Relaxed structures from a DFT study of Ta in place of Li at the 180° domain wall on (11-20) in R3c LiNbO3

They can include metastable forms and reference structures, such as a clean host or a free molecule. Learned potentials proposed many of the starting structures, and made any amorphous part.

The defect with the wall at one place (Li43Nb44O132Ta, charge +4), relaxed in r2SCAN+rVV10:
220
Lattice="9.2254 2.9541 0 -9.2254 5.9081 0 4.6119 1.4767 28.1051" pbc="T T T"
O -1.548 2.264 0.296
O 3.048 4.908 0.348
O -6.161 5.213 0.296
O -1.564 7.862 0.35
O 3.141 2.049 0.629
O -1.472 5.006 0.629
Nb 4.099 3.547 1.228
Nb -0.51 6.5 1.227
Nb 1.786 0.582 1.302
Nb -2.822 3.531 1.298
Li 0.168 3.576 1.308
Li 7.062 3.598 1.293
Li -4.444 6.53 1.31
Li 2.447 6.55 1.296
O 5.473 4.984 1.943
O 0.862 7.939 1.945
O 5.432 2.275 2.207
O 0.819 5.229 2.207
O 0.854 1.935 2.258
O -3.758 4.888 2.258
O -1.44 3.416 2.822
O -6.052 6.371 2.82
O 3.175 3.781 2.931
O -1.436 6.736 2.933
O 7.757 3.525 3.17
O 3.144 6.48 3.171
Nb -0.554 2.061 3.811
Li 2.479 2.1 3.798
Nb -5.165 5.015 3.808
Nb 1.765 4.983 3.804
Li 4.762 4.999 3.793
Li -2.133 5.052 3.794
Nb -2.844 7.934 3.799
Li 0.152 7.952 3.796
O 0.872 3.493 4.495
O -3.741 6.448 4.495
O 0.846 0.777 4.725
O -3.767 3.73 4.722
O 5.481 3.397 4.839
O 0.869 6.35 4.844
O 3.172 4.909 5.41
O -1.443 7.866 5.412
O -1.429 2.293 5.477
O -6.046 5.25 5.475
O 3.155 2.043 5.728
O -1.457 4.995 5.723
Nb -2.869 3.546 6.348
Nb 4.088 3.558 6.299
Nb -0.536 6.516 6.309
Li 2.463 6.539 6.338
Nb 1.742 0.585 6.351
Li 0.133 3.528 6.353
Li 7.074 3.585 6.354
Li -4.474 6.486 6.356
O 5.502 4.973 7.032
O 0.882 7.929 7.043
O 5.468 2.243 7.307
O 0.844 5.193 7.3
O 0.871 1.922 7.399
O -3.746 4.874 7.39
O -1.442 3.416 7.958
O 3.204 3.776 8.041
O -6.055 6.381 7.952
O -1.418 6.708 8.039
O 7.782 3.516 8.287
O 3.156 6.475 8.271
Li 2.472 2.101 8.839
Li -2.181 5.022 8.849
Li 4.796 5.02 8.844
Nb -0.558 2.087 8.903
Nb -5.186 5.045 8.901
Nb 1.803 4.961 8.851
Nb -2.808 7.906 8.87
Li 0.2 7.989 8.9
O 0.896 3.5 9.609
O -3.733 6.445 9.607
O 5.445 6.659 9.848
O 5.506 3.412 9.928
O 10.086 3.721 9.883
O 0.918 6.371 9.952
O 3.201 4.907 10.523
O -1.396 7.837 10.509
O 7.801 5.243 10.611
O 3.166 8.181 10.594
O 3.18 2.053 10.803
O -1.475 4.963 10.777
Nb -0.486 6.417 11.307
Nb 1.882 0.723 11.424
Nb 4.192 3.605 11.36
Li 2.487 6.518 11.446
Nb 6.353 6.473 11.437
Li 0.199 3.516 11.463
Li 7.213 3.526 11.463
Li -4.381 6.457 11.496
O 5.489 4.962 12.2
O 0.88 7.966 12.289
O 5.496 2.236 12.376
O 0.844 5.243 12.435
O 0.882 1.915 12.509
O -3.707 4.87 12.499
O -1.443 3.462 13.058
O 3.154 3.715 13.1
O -6.008 6.359 13.055
O -1.348 6.791 13.119
O 7.869 3.477 13.397
O 3.157 6.459 13.363
Li 2.551 2.026 14.017
Nb 1.96 4.915 13.978
Li -2.148 5.129 13.994
Nb 4.116 7.95 14.049
Ta 0.059 7.962 14.037
Nb 6.248 2.141 14.065
Li 4.86 5.101 14.075
Nb 8.701 5.209 14.072
O 0.838 3.496 14.722
O -3.749 6.498 14.727
O 9.987 3.611 14.912
O 5.317 3.447 14.989
O 0.778 6.449 14.953
O 5.363 6.723 15.019
O -1.395 7.854 15.484
O 3.04 4.872 15.622
O 7.661 5.183 15.645
O 3.064 8.161 15.656
O -1.619 5.092 15.928
O 2.939 2.108 15.954
Li 3.6 6.514 16.643
Nb 6.598 6.599 16.633
Li 1.314 3.528 16.664
Nb 4.251 3.613 16.74
Li 8.218 3.584 16.688
Li -3.427 6.501 16.712
Nb 2.057 9.497 16.715
Nb -0.355 6.48 16.814
O 5.268 5.09 17.268
O 0.672 8.011 17.262
O 9.854 4.793 17.488
O 5.266 7.784 17.546
O 5.244 2.239 17.564
O 0.662 5.143 17.56
O -1.698 6.685 18.139
O 2.924 3.722 18.172
O 7.568 6.324 18.231
O 2.975 9.309 18.288
O 7.541 3.619 18.501
O 2.935 6.579 18.508
Li 3.621 2.117 19.231
Nb 8.964 5.043 19.203
Li 5.977 5.067 19.187
Li 1.322 7.992 19.228
Nb 6.578 2.2 19.257
Li -1.015 5.009 19.253
Nb 2.019 5.119 19.254
Nb 4.359 7.974 19.263
O 0.65 3.602 19.812
O -3.956 6.549 19.831
O 0.601 6.301 20.047
O 5.218 3.368 20.064
O 9.864 3.706 20.145
O 5.257 6.633 20.166
O 7.566 5.189 20.721
O 2.945 8.136 20.73
O 2.961 4.879 20.816
O -1.656 7.819 20.788
O 2.929 2.141 21.062
O -1.689 5.085 21.071
Li 8.291 3.579 21.747
Li 1.34 3.535 21.763
Nb 4.328 3.558 21.832
Li -3.249 6.482 21.766
Nb -0.273 6.51 21.793
Li 3.673 6.533 21.776
Nb 6.683 6.52 21.77
Nb 2.055 9.496 21.76
O 5.274 5.069 22.394
O 0.653 8.027 22.372
O 9.858 4.82 22.631
O 5.245 7.769 22.632
O 5.257 2.202 22.691
O 0.643 5.162 22.688
O 2.941 3.713 23.265
O -1.668 6.673 23.256
O 7.585 6.34 23.389
O 2.965 9.292 23.376
O 7.558 3.618 23.608
O 2.941 6.573 23.613
Li 3.662 2.111 24.319
Nb 6.662 2.133 24.308
Li 5.949 5.011 24.324
Nb 8.977 5.048 24.31
Li -0.954 5.077 24.308
Nb 2.033 5.099 24.319
Li 1.333 7.969 24.309
Nb 4.365 8.005 24.303
O 0.675 3.583 24.937
O -3.94 6.541 24.933
O 5.254 3.326 25.172
O 0.64 6.281 25.169
O 9.87 3.692 25.283
O 5.256 6.65 25.284
O 7.573 5.175 25.845
O 2.961 8.132 25.844
O 3.001 4.836 25.895
O -1.61 7.789 25.896
O 12.182 5.08 26.162
O 7.57 8.033 26.157
Li 1.37 3.508 26.817
Li 8.261 3.536 26.8
Li -3.25 6.466 26.812
Li 3.648 6.492 26.797
Nb 6.639 6.538 26.812
Nb 2.027 9.49 26.815
Nb 4.329 3.561 26.885
Nb -0.291 6.514 26.896
O 5.292 5.058 27.474
O 0.679 8.009 27.475
O 5.387 2.201 27.756
O 9.98 4.842 27.807
O 0.775 5.154 27.754
O 5.37 7.799 27.808

The defect with the wall at one place (Li43Nb44O132Ta, charge +4), relaxed in r2SCAN+rVV10:
220
Lattice="9.2254 2.9541 0 -9.2254 5.9081 0 4.6119 1.4767 28.1051" pbc="T T T"
O -1.551 2.26 0.299
O 3.054 4.903 0.347
O -6.163 5.211 0.299
O -1.557 7.857 0.349
O 3.145 2.047 0.632
O -1.467 5.003 0.631
Nb 4.098 3.541 1.241
Nb -0.512 6.494 1.24
Nb 1.79 0.576 1.305
Nb -2.818 3.526 1.304
Li 0.175 3.573 1.314
Li 7.066 3.594 1.302
Li -4.437 6.528 1.317
Li 2.452 6.546 1.303
O 5.475 4.98 1.946
O 0.863 7.936 1.948
O 5.441 2.272 2.207
O 0.828 5.226 2.207
O 0.862 1.933 2.261
O -3.75 4.886 2.26
O -1.434 3.409 2.823
O -6.047 6.364 2.822
O 3.18 3.772 2.933
O -1.431 6.727 2.935
O 7.768 3.516 3.173
O 3.154 6.47 3.173
Nb -0.544 2.054 3.814
Li 2.482 2.091 3.804
Nb -5.156 5.009 3.811
Li -2.129 5.044 3.802
Nb 1.768 4.984 3.813
Li 4.768 5 3.801
Nb -2.841 7.935 3.808
Li 0.158 7.952 3.805
O 0.879 3.49 4.498
O -3.734 6.445 4.497
O 0.858 0.772 4.726
O -3.754 3.725 4.722
O 5.489 3.394 4.839
O 0.877 6.347 4.845
O 3.179 4.901 5.41
O -1.436 7.856 5.414
O -1.418 2.282 5.478
O -6.035 5.238 5.476
O 3.167 2.036 5.726
O -1.443 4.987 5.723
Nb 4.092 3.552 6.307
Nb -0.53 6.508 6.318
Li 2.472 6.532 6.349
Nb 1.754 0.578 6.356
Nb -2.856 3.537 6.35
Li 0.143 3.52 6.363
Li 7.088 3.579 6.36
Li -4.469 6.476 6.361
O 5.513 4.963 7.031
O 0.894 7.919 7.042
O 5.478 2.233 7.304
O 0.857 5.189 7.307
O 0.89 1.914 7.396
O -3.727 4.868 7.385
O -6.037 6.366 7.947
O -1.426 3.402 7.953
O 3.216 3.763 8.044
O -1.403 6.696 8.047
O 7.798 3.498 8.285
O 3.175 6.458 8.273
Li 2.489 2.086 8.839
Nb -0.546 2.071 8.909
Nb -5.166 5.029 8.904
Li -2.165 5.004 8.859
Nb 1.816 4.953 8.86
Li 4.82 5.018 8.85
Nb -2.799 7.898 8.867
Li 0.221 7.981 8.898
O 0.912 3.488 9.607
O -3.716 6.437 9.605
O 5.474 6.651 9.841
O 5.525 3.403 9.925
O 10.108 3.704 9.873
O 0.934 6.361 9.965
O 3.217 4.89 10.53
O -1.387 7.827 10.523
O 7.824 5.224 10.602
O 3.188 8.159 10.585
O 3.212 2.038 10.797
O -1.44 4.955 10.783
Nb -0.473 6.422 11.315
Nb 1.904 0.721 11.418
Nb 4.22 3.595 11.363
Li 0.182 3.49 11.459
Li 7.232 3.531 11.47
Li -4.38 6.442 11.499
Li 2.526 6.513 11.456
Nb 6.364 6.48 11.452
O 5.515 4.945 12.199
O 0.908 7.945 12.294
O 5.523 2.219 12.374
O 0.886 5.207 12.437
O 0.923 1.912 12.486
O -3.679 4.871 12.474
O -1.407 3.436 13.037
O -5.976 6.326 13.034
O 3.197 3.669 13.116
O -1.293 6.767 13.153
O 7.919 3.451 13.405
O 3.197 6.423 13.37
Nb 1.965 4.854 13.947
Li 2.542 1.948 14.04
Nb 6.288 2.082 14.049
Li -2.161 5.03 14.054
Li 4.903 5.071 14.114
Nb 8.703 5.17 14.078
Ta 0.128 7.947 14.062
Nb 4.102 7.928 14.073
O 0.875 3.473 14.737
O -3.727 6.47 14.731
O 10.093 3.62 14.864
O 5.508 6.742 14.949
O 5.476 3.422 15.033
O 0.891 6.45 14.959
O -1.324 7.852 15.505
O 3.15 4.891 15.602
O 7.74 5.228 15.651
O 3.143 8.201 15.661
O 3.111 2.04 15.923
O -1.459 5.019 15.917
Li 0.142 3.585 16.619
Li 7.076 3.592 16.583
Li 2.508 6.521 16.576
Li -4.41 6.553 16.605
Nb 4.063 3.53 16.677
Nb 6.375 6.556 16.696
Nb 11.095 3.59 16.789
Nb -0.516 6.407 16.773
O 5.418 5.025 17.233
O 0.828 7.968 17.214
O 5.323 2.297 17.549
O 9.914 4.888 17.511
O 0.75 5.235 17.52
O 5.295 7.863 17.559
O 3.015 3.727 18.235
O 7.669 6.366 18.153
O -1.616 6.664 18.24
O 3.037 9.341 18.222
O 7.541 3.617 18.506
O 2.929 6.582 18.522
Nb 6.556 2.189 19.239
Li 5.899 5.024 19.227
Nb 8.897 5.061 19.227
Li 3.634 2.108 19.262
Li -1.021 5.003 19.283
Nb 1.997 5.114 19.258
Li 1.264 7.967 19.256
Nb 4.311 7.981 19.285
O 0.641 3.618 19.808
O -3.982 6.56 19.836
O 5.219 3.366 20.091
O 9.855 3.718 20.124
O 0.604 6.301 20.073
O 5.248 6.638 20.149
O 7.541 5.215 20.706
O 2.922 8.16 20.716
O 2.949 4.889 20.826
O -1.677 7.82 20.799
O 2.916 2.155 21.068
O -1.703 5.096 21.081
Li 8.249 3.581 21.747
Li 1.32 3.562 21.764
Nb 4.316 3.569 21.837
Nb 11.245 3.621 21.769
Li -3.268 6.511 21.762
Nb -0.294 6.53 21.799
Li 3.633 6.54 21.782
Nb 6.645 6.555 21.791
O 5.262 5.08 22.402
O 0.638 8.044 22.376
O 9.836 4.834 22.623
O 5.223 7.779 22.623
O 5.239 2.213 22.706
O 0.622 5.179 22.702
O 2.923 3.717 23.273
O -1.686 6.675 23.27
O 7.572 6.347 23.385
O 2.951 9.298 23.366
O 7.546 3.624 23.61
O 2.929 6.579 23.615
Li 3.657 2.115 24.317
Nb 6.653 2.137 24.315
Li 5.941 5.013 24.33
Nb 8.961 5.049 24.325
Li -0.953 5.082 24.307
Nb 2.024 5.101 24.319
Li 1.325 7.972 24.31
Nb 4.345 8.01 24.319
O 0.662 3.586 24.94
O -3.953 6.545 24.937
O 5.246 3.333 25.176
O 0.633 6.288 25.176
O 9.867 3.696 25.279
O 5.253 6.657 25.279
O 7.566 5.177 25.841
O 2.955 8.135 25.839
O 2.991 4.837 25.899
O -1.619 7.792 25.903
O 12.181 5.08 26.161
O 7.569 8.034 26.157
Li 1.369 3.514 26.818
Li 8.249 3.536 26.805
Li -3.25 6.471 26.816
Li 3.636 6.49 26.801
Nb 6.633 6.548 26.823
Nb 2.02 9.5 26.827
Nb 4.326 3.563 26.888
Nb -0.29 6.515 26.898
O 5.289 5.06 27.474
O 0.678 8.011 27.477
O 5.386 2.204 27.761
O 9.985 4.84 27.805
O 0.774 5.156 27.759
O 5.374 7.797 27.806
